Relaxed surfaces of PtSe2 (R-3m)

Miller indices refer to the conventional cell with roughly a = 3.7 Å, c = 17.4 Å. A slab's termination, or an adsorbate's site, needn't be the most stable one. Unless it was free, the lattice is the bulk crystal's, which may come from another functional.

A (0001) slab (3 Pt and 6 Se atoms), relaxed in r2SCAN+rVV10:
9
Lattice="3.6915 0 0 -1.8458 3.197 0 0 0 28.3833" pbc="T T F"
Se 0 0 7.094
Pt 0 2.131 8.418
Se 1.846 1.066 9.738
Se 0 2.131 12.869
Pt 1.846 1.066 14.192
Se 0 0 15.515
Se 1.846 1.066 18.645
Pt 0 0 19.965
Se 0 2.131 21.289
